Relaxed structures: amorphous Ti64Y36 oxide

A learned potential made each cell by melting and quenching, and DFT then relaxed it at 0 K.

A cell of the glass, with its volume free (O62Ti22Y12), relaxed in r2SCAN+rVV10:
96
Lattice="10.4323 0 0 0 10.4323 0 0 0 10.4323" pbc="T T T"
Y 5.849 8.341 0.047
O 1.076 3.811 0.122
Y 3.225 0.095 0.23
Y 9.919 1.904 0.237
O 5.7 0.365 0.279
Y 10.328 8.099 0.457
Ti 2.788 4.414 0.665
O 1.957 8.685 0.919
O 9.356 6.127 0.968
O 1.236 0.892 1.112
O 4.636 6.655 1.109
O 8.97 3.627 1.341
O 2.114 5.968 1.341
O 7.566 8.214 1.593
O 6.617 2.431 1.699
O 4.477 4.105 1.661
O 4.397 9.093 1.695
O 8.785 0.853 1.897
O 7.008 5.5 1.861
Ti 3.142 7.727 1.865
O 3.681 1.366 2.093
O 2.148 3.325 2.276
Y 0.32 4.764 2.256
Ti 5.305 5.678 2.516
Y 5.774 0.417 2.575
Ti 8.345 6.961 2.624
Ti 1.81 1.411 2.714
O 10.261 7.673 2.69
Ti 7.664 3.752 2.755
Ti 3.913 3.114 3.216
O 8.973 5.084 3.471
Ti 8.976 1.032 3.576
O 2.492 7.585 3.596
O 0.261 2.019 3.717
O 5.353 7.142 3.703
O 2.034 10.211 3.717
O 5.273 2.206 3.924
Ti 0.827 8.709 3.887
O 3.893 4.878 4.035
O 8.088 2.67 4.152
O 6.444 4.638 4.165
O 9.879 9.931 4.197
O 7.334 0.244 4.292
O 4.634 9.964 4.334
O 8.16 7.325 4.38
O 2.741 2.137 4.5
O 1.083 4.446 4.464
Ti 4.895 8.263 5.107
Ti 3.201 0.296 5.253
Ti 1.078 2.895 5.342
Y 2.092 6.149 5.38
Ti 5.222 5.175 5.455
O 0.705 7.982 5.507
Y 8.61 5.33 5.649
Y 8.389 9.159 5.597
Y 6.433 1.915 5.721
O 4.168 6.706 5.981
O 1.481 0.737 6.171
O 6.279 8.535 6.223
O 9.904 3.136 6.296
O 3.421 9.081 6.277
O 4.311 1.254 6.518
O 4.732 3.889 6.628
O 6.564 5.852 6.634
O 0.16 5.78 6.655
O 2.11 3.394 6.947
O 8.043 0.91 6.967
O 7.393 3.504 6.988
O 8.664 7.328 7.028
O 9.81 9.484 7.427
Ti 0.237 7.573 7.513
O 2.208 6.665 7.648
Ti 8.787 2.604 7.651
Ti 6.97 7.354 7.735
Ti 1.038 0.209 7.805
Ti 3.566 2.379 7.754
Ti 3.477 8.039 7.888
O 1.608 8.94 8.282
O 10.243 1.442 8.473
Y 1.085 4.779 8.482
O 5.099 7.073 8.473
Y 5.482 4.819 8.595
O 2.514 1.173 8.715
O 7.233 9.028 8.736
Ti 8.538 10.298 8.668
O 4.951 2.487 9.009
O 9.309 4.015 8.999
O 0.023 6.812 9.115
O 3.298 4.553 9.332
O 7.364 6.325 9.311
O 4.006 9.07 9.276
O 7.907 1.595 9.453
O 6.809 3.954 10.068
O 9.559 9.958 10.091
Ti 6.328 2.069 10.325
Ti 8.326 4.999 10.258

A cell of the glass, with its volume free (O62Ti22Y12), relaxed in r2SCAN+rVV10:
96
Lattice="10.4645 0 0 0 10.4645 0 0 0 10.4645" pbc="T T T"
O 1.296 1.876 0.178
O 6.911 8.407 0.335
O 7.24 1.051 0.481
O 0.078 4.588 0.609
Ti 3.064 2.152 0.77
O 3.471 9.579 0.773
Y 5.137 4.892 0.913
Y 1.128 9.907 0.892
O 3.149 3.892 1.05
Ti 10.277 2.659 1.209
Ti 8.939 5.317 1.19
O 9.362 7.156 1.161
O 4.89 1.532 1.285
O 4.866 7.179 1.412
O 8.508 3.354 1.706
O 7.013 5.917 2.011
O 2.338 6.407 2.014
Ti 6.651 7.954 1.989
Ti 7.059 2.202 2.052
O 2.52 1.062 2.233
O 10.312 1.074 2.218
Ti 4.111 10.375 2.299
O 5.813 9.613 2.367
O 0.831 3.3 2.659
O 0.691 8.68 2.749
O 6.042 3.547 2.758
Ti 3.683 7.216 2.919
Ti 9.699 7.533 3.019
O 9.541 5.696 3.235
O 8.071 8.368 3.224
O 4.284 5.31 3.314
O 3.288 9.007 3.399
O 7.447 1.402 3.562
Ti 6.069 5.66 3.617
Ti 0.944 1.663 3.688
Y 2.132 4.736 3.734
O 5.681 7.436 3.822
O 4.705 0.856 4.188
Y 6.671 9.811 4.396
O 2.466 2.644 4.505
Ti 1.601 8.793 4.516
O 1.686 0.177 4.633
O 2.635 7 4.625
O 10.149 2.216 4.938
O 10.283 7.794 4.899
Y 6.181 2.741 5.001
O 6.878 4.967 4.995
Y 9.18 4.664 5.314
O 8.984 10.031 5.306
O 0.826 4.983 5.427
Ti 3.423 1.39 5.475
Ti 8.909 1.297 5.984
O 6.908 0.824 6.054
O 8.023 3.006 6.23
Ti 9.043 8.351 6.175
O 4.482 2.665 6.296
O 7.033 8.677 6.308
O 4.853 7.162 6.405
O 1.851 8.63 6.353
O 8.428 6.526 6.48
Ti 3.106 7.064 6.514
O 3.118 5.199 6.584
O 4.532 10.308 6.692
Ti 6.546 6.582 6.966
O 2.422 1.213 7.103
Ti 1.226 4.925 7.224
O 6.256 4.848 7.546
Ti 6.384 10.227 7.457
O 10.048 4.117 7.586
O 9.502 1.053 7.654
O 9.94 8.456 7.76
O 1.469 6.552 7.963
Y 4.263 4.002 8.119
Ti 3.43 0.01 8.18
O 3.268 8.483 8.295
Ti 1.268 8.506 8.398
O 6.864 1.56 8.47
Y 0.845 2.029 8.49
Y 7.951 3.692 8.498
O 2.033 3.935 8.632
O 6.55 7.289 8.576
O 7.747 9.665 8.567
O 1.593 10.262 8.982
O 5.183 10.206 9.091
O 3.737 1.776 9.395
Ti 8.53 0.609 9.538
Y 8.605 7.8 9.579
O 4.035 5.815 9.667
Y 4.829 8.021 9.832
Ti 5.656 1.502 9.912
O 9.376 2.318 9.855
O 5.838 3.394 9.915
O 8.204 5.437 9.987
O 1.073 7.875 10.093
Y 1.875 5.715 10.347
O 9.576 9.906 10.358

A cell of the glass, with its volume free (O67Ti23Y14), relaxed in r2SCAN+rVV10:
104
Lattice="10.8152 0 0 0 10.8152 0 0 0 10.8152" pbc="T T T"
O 1.328 10.326 0
O 8.68 5.523 0.107
O 6.238 0.545 0.17
Y 10.425 3.745 0.175
Y 3.509 5.944 0.213
O 0.858 2.01 0.619
O 2.177 7.675 0.625
O 8.904 10.409 0.643
O 8.668 2.357 0.681
O 5.729 6.378 0.792
O 3.898 1.167 1.013
O 3.887 3.997 1.047
O 7.434 8.393 1.138
Ti 4.988 10.637 1.532
O 6.158 3.218 1.805
Y 0.361 7.159 1.942
O 0.357 4.813 2.011
Ti 6.174 7.58 2.171
Y 2.219 1.656 2.309
O 4.897 8.82 2.287
Ti 8.333 9.601 2.368
O 3.532 6.003 2.535
Ti 4.865 4.216 2.584
O 6.388 0.207 2.716
Y 7.885 2.118 2.735
O 9.685 8.534 2.776
O 6.173 5.892 3.188
O 1.055 10.759 3.221
O 10.202 2.138 3.268
O 8.809 4.193 3.338
O 3.828 2.949 3.395
O 2.046 8.156 3.402
O 3.701 10.768 3.354
O 8.791 0.128 3.573
Ti 10.744 3.859 3.566
O 7.164 8.508 3.697
O 1.519 2.873 4.114
Ti 3.009 6.72 4.051
O 10.632 6.488 4.2
Ti 2.371 9.863 4.219
Ti 10.461 0.413 4.499
O 6.871 3.076 4.574
Y 5.584 9.929 4.566
O 2.068 5.248 4.82
O 4.562 7.522 4.793
O 4.546 4.809 4.867
Y 8.962 7.786 4.885
Ti 5.778 6.055 4.967
Ti 2.976 3.525 5.063
Ti 8.359 4.242 5.095
O 10.246 4.243 5.418
O 7.696 5.882 5.381
O 9.9 9.65 5.552
O 1.407 10.749 5.609
O 4.406 2.154 5.725
Ti 0.606 6.146 5.838
O 3.715 9.798 5.852
O 9.899 1.283 6
O 1.84 7.581 5.958
O 6.656 0.58 6.063
Ti 6.153 2.359 6.089
O 7.576 8.603 6.552
O 2.148 2.954 6.69
O 8.22 3.156 6.75
O 10.183 7.187 6.805
O 5.632 6.524 6.882
Y 3.089 0.884 7.006
Y 8.503 10.656 7.11
Y 10.572 2.901 7.24
Y 3.735 7.776 7.169
Y 0.669 9.204 7.15
O 5.903 3.801 7.313
O 3.218 5.499 7.425
O 0.61 5.083 7.482
Ti 6.795 7.651 7.823
O 5.442 8.957 8.1
Ti 4.819 5.086 8.229
O 1.412 0.327 8.275
O 7.74 5.839 8.29
Ti 7.641 3.872 8.42
Ti 2.011 4.367 8.57
O 9.798 9.262 8.582
O 4.644 0.896 8.68
O 2.266 8.496 8.658
O 9.449 4.006 8.921
Y 9.988 6.258 8.873
O 1.067 2.831 9.095
O 7.499 10.376 9.099
O 9.745 1.157 9.197
O 7.189 2.222 9.185
O 4.784 6.619 9.233
O 3.731 3.954 9.299
Ti 5.577 10.364 9.359
O 7.605 7.785 9.55
Ti 0.697 1.004 9.833
O 6.272 4.481 9.761
O 1.306 5.33 9.983
Ti 8.946 8.976 10.188
Ti 8.164 1.101 10.299
Ti 7.107 6.063 10.371
Ti 2.512 9.076 10.374
Y 5.163 2.624 10.61
O 4.334 9.604 10.619
O 10.139 7.745 10.743

A cell of the glass, with its volume free (O64Ti23Y12), relaxed in r2SCAN+rVV10:
99
Lattice="10.5669 0 0 0 10.5669 0 0 0 10.5669" pbc="T T T"
Y 3.871 7.722 0.422
Ti 3.855 0.632 0.476
Y 9.678 5.008 0.544
O 5.917 6.491 0.452
Ti 1.313 9.651 0.462
O 7.625 4.104 0.735
O 10.138 2.55 0.811
Y 8.43 9.208 0.798
O 4.835 3.94 0.918
O 2.758 2.101 1.22
O 1.46 4.316 1.279
O 2.945 9.477 1.541
Y 8.159 2.336 2.025
O 6.526 8.707 2.012
O 1.068 0.427 2.095
O 4.779 0.597 2.061
Ti 0.959 2.291 2.098
O 8.235 0.204 2.345
Ti 6.21 6.998 2.274
O 9.728 8.447 2.479
O 4.337 7.188 2.596
O 7.916 6.375 2.743
Y 4.332 3.057 2.871
Ti 1.505 5.122 2.91
O 10.086 5.094 2.852
O 1.22 6.921 2.879
O 9.938 1.995 3.299
Ti 3.14 10.329 3.315
O 6.347 2.15 3.368
O 5.691 5.087 3.492
Ti 10.022 6.987 3.467
Y 6.439 10.424 3.501
O 1.467 3.277 3.663
Y 10.155 10.326 3.688
O 3.224 4.99 3.803
O 7.966 3.818 4.043
O 3.22 1.421 4.103
Ti 7.296 5.496 4.286
O 1.753 9.664 4.281
Ti 4.306 6.491 4.382
O 6.118 7.249 4.593
O 4.453 9.929 4.556
Y 10.038 3.566 4.837
O 8.296 10.001 4.961
O 8.729 6.535 5.107
O 10.564 8.047 5.112
Ti 6.594 2.76 5.163
O 0.758 5.424 5.182
O 3.105 7.592 5.219
O 4.75 2.956 5.339
O 6.222 1.001 5.631
Ti 4.299 0.974 5.743
O 0.019 0.589 5.762
Ti 1.698 8.515 5.794
Y 2.708 3.959 5.853
O 8.389 2.408 6.133
O 6.826 4.56 6.242
O 4.323 5.538 6.159
Y 7.455 8.264 6.154
Ti 10.228 6.444 6.404
Ti 8.756 0.595 6.462
O 0.756 2.94 6.547
O 2.935 1.759 6.788
O 9.616 4.751 7.001
O 1.957 9.889 7.124
Ti 1.118 1.159 7.196
O 1.114 7.246 7.246
O 4.656 10.361 7.347
Ti 5.589 5.499 7.444
O 7.677 10.122 7.414
O 8.911 7.419 7.617
O 6.193 7.187 7.657
Ti 7.96 3.714 7.805
O 2.191 4.732 7.963
O 9.928 0.851 8.051
O 6.829 2.474 8.205
Ti 0.437 3.915 8.206
Ti 3.4 9.593 8.437
O 3.369 7.815 8.55
O 7.334 5.209 8.828
Y 6.288 0.369 8.927
O 4.915 4.57 8.89
O 1.191 2.392 8.978
Ti 1.895 6.482 8.96
O 9.332 3.299 9.066
Ti 7.786 7.211 9.068
O 0.332 5.475 9.363
O 7.223 8.845 9.588
O 2.288 0.006 9.768
Ti 9.668 1.443 9.839
O 4.585 1.722 9.848
Y 3.118 3.592 10.006
O 4.625 9.676 9.996
O 2.984 5.857 10.243
O 7.996 1.083 10.345
O 1.469 7.995 10.371
Ti 6.106 4.705 10.471
O 10.221 10.307 10.535
O 8.799 6.984 10.56

A cell of the glass, with its volume free (O67Ti23Y14), relaxed in r2SCAN+rVV10:
104
Lattice="10.723 0 0 0 10.723 0 0 0 10.723" pbc="T T T"
Ti 0.844 9.16 0.15
O 4.009 1.621 0.256
O 7.331 5.401 0.442
O 1.204 2.556 0.583
O 3.88 6.908 0.606
Y 0.214 4.498 0.686
O 8.69 1.28 0.829
O 5.201 3.812 0.758
Ti 5.089 0.185 0.928
O 6.778 9.976 0.853
Ti 5.824 6.426 1.016
O 4.12 9.32 1.091
O 1.775 10.665 1.075
O 2.343 4.941 1.347
Y 7.383 3.291 1.529
O 9.422 9.502 1.632
O 7 7.499 1.81
O 1.501 8.223 1.76
Y 0.053 1.222 1.897
Y 3.279 2.931 1.91
O 6.379 1.365 2.058
Ti 7.892 10.67 2.1
O 9.712 3.469 2.26
O 10.074 6.102 2.424
Ti 2.745 9.851 2.482
O 5.03 6.022 2.64
O 3.933 0.528 2.7
Y 2.888 6.546 2.87
O 7.572 4.679 3.232
O 1.52 2.399 3.346
Y 10.541 8.356 3.295
O 9.136 0.941 3.5
Ti 9.398 4.811 3.474
O 4.725 3.002 3.575
O 6.979 10.121 3.612
O 1.25 10.245 3.563
O 3.7 8.566 3.671
Y 6.715 6.727 3.882
Y 5.666 1.11 4.234
O 8.599 8.183 4.242
O 2.815 4.697 4.285
O 1.181 7.08 4.53
Ti 1.44 3.455 4.789
O 0.04 4.733 4.818
Ti 4.408 3.892 5.116
O 5.676 5.191 5.239
Ti 9.214 1.218 5.262
O 8.589 3.054 5.305
Ti 7.675 9.323 5.27
O 8.135 5.832 5.395
O 6.106 8.401 5.379
Ti 4.16 8.802 5.424
Y 1.674 0.438 5.586
O 0.204 2.167 5.703
O 4.482 10.665 5.692
O 2.853 2.518 5.818
O 10.157 10.433 5.804
O 7.542 0.43 5.925
O 5.872 2.732 5.883
Ti 7.22 4.089 5.864
O 2.362 9.112 5.913
O 3.78 7.017 6.041
Ti 0.941 6.193 6.065
O 1.517 4.587 6.794
O 8.479 8.542 6.932
O 10.031 6.036 7.046
Ti 8.14 6.753 7.042
O 4.095 4.463 7.052
Y 10.141 3.536 7.403
Ti 4.655 6.169 7.36
O 6.379 6.685 7.439
O 7.962 4.384 7.517
O 1.145 7.408 7.605
Ti 2.762 3.235 7.664
Y 5.46 0.359 7.801
Ti 2.381 8.865 7.751
O 4.217 9.077 7.826
O 1.508 10.498 7.798
Y 9.884 10.11 8.041
O 9.242 1.585 8.181
O 3.889 1.862 8.316
O 1.238 2.573 8.359
Ti 10.511 6.577 8.868
O 3.687 6.75 8.855
O 8.494 6.673 8.996
O 5.927 4.498 9.08
O 8.016 10.251 9.249
O 10.083 4.81 9.345
O 6.371 1.764 9.385
Ti 7.724 4.85 9.436
O 3.243 4.047 9.528
Ti 8.18 1.346 9.687
Y 2.064 1.082 9.788
Ti 4.971 3.117 9.81
O 10.233 8.26 9.754
O 2.306 8.96 9.769
O 4.949 10.268 9.802
Ti 4.343 8.503 9.997
O 1.196 6.253 10.13
O 0.102 10.693 10.09
O 8.296 3.296 10.18
O 5.957 7.671 10.155
Ti 2.904 5.72 10.317
Y 8.034 8.409 10.622

A cell of the glass, with its volume free (O64Ti23Y12), relaxed in r2SCAN+rVV10:
99
Lattice="10.5988 0 0 0 10.5988 0 0 0 10.5988" pbc="T T T"
Ti 3.708 3.55 0.054
O 8.502 2.682 0.318
O 0.815 6.18 0.268
Ti 0.719 8.299 0.331
Y 0.033 3.794 0.441
O 5.871 3.895 0.481
O 0.378 10.128 0.525
Ti 9.196 1.069 0.703
O 2.533 8.098 0.734
O 4.844 9.513 0.697
Ti 8.265 7.273 0.858
O 2.665 0.499 1.11
Ti 5.987 5.427 1.344
O 6.987 0.669 1.426
Ti 2.474 5.965 1.352
O 9.855 8.04 1.559
O 7.189 8.579 1.599
O 4.123 2.783 1.7
O 7.968 5.656 1.689
O 1.907 4.355 1.79
O 4.545 6.507 1.754
O 0.105 2.151 1.923
Ti 3.522 9.758 1.976
O 9.184 0.114 2.38
Y 2.301 2.17 2.601
Y 6.053 2.305 2.634
O 1.686 9.35 2.791
Ti 7.531 9.9 2.853
O 8.066 3.179 3.056
O 5.892 4.703 3.144
Ti 10.475 9.497 3.127
O 3.901 0.546 3.268
O 2.51 6.423 3.26
Ti 7.897 4.942 3.617
O 3.942 8.674 3.577
O 6.266 10.524 3.878
Y 5.15 6.782 4.025
Y 9.944 2.703 4.07
O 9.595 5.1 4.123
O 7.305 6.732 4.084
O 0.269 7.891 4.119
Ti 2.109 7.898 4.065
O 8.734 9.249 4.267
O 0.224 0.213 4.468
O 1.558 3.011 4.461
O 6.062 2.37 4.829
Ti 4.495 10.148 4.829
O 8.57 1.367 5.194
Y 9.072 7.179 5.299
O 5.363 8.485 5.631
O 7.537 4.435 5.702
O 4.66 5.454 5.714
Ti 5.463 3.706 5.847
O 2.693 7.6 5.834
Ti 9.585 10.378 5.766
O 3.049 10.434 5.873
O 3.743 2.948 6.109
Ti 1.939 3.41 6.191
Ti 7.17 1.409 6.346
O 10.364 3.33 6.328
O 5.517 0.319 6.391
O 10.201 8.745 6.532
O 7.793 10.293 6.939
Ti 8.806 4.351 7.033
O 2.188 5.099 7.036
O 9.724 5.917 7.006
Ti 3.548 6.387 6.999
O 7.547 7.662 7.185
Ti 5.963 9.161 7.219
O 6.036 2.735 7.269
O 10.367 0.435 7.369
Y 1.891 9.199 7.385
O 1.71 2.236 7.563
O 8.442 2.383 7.703
Y 3.991 1.259 7.773
Ti 10.428 2.217 7.973
O 5.182 6.557 8.1
O 4.353 9.283 8.056
O 7.549 4.873 8.439
O 2.652 7.249 8.401
Y 8.979 9.086 8.471
Y 0.686 6.048 8.561
Ti 7.01 6.613 8.636
O 2.37 0.094 8.942
O 10.346 4.056 8.853
O 0.449 8.341 9.116
O 4.407 2.92 9.176
O 6.605 8.769 9.172
O 5.932 0.814 9.312
Y 6.831 2.907 9.375
O 8.751 7.137 9.684
O 10.452 1.615 9.804
Y 4.366 7.707 9.924
O 8.425 10.42 10.135
Ti 1.542 0.841 10.304
O 3.449 5.392 10.409
O 2.027 2.694 10.487
O 6.401 6.618 10.497
Ti 6.486 10.208 10.46
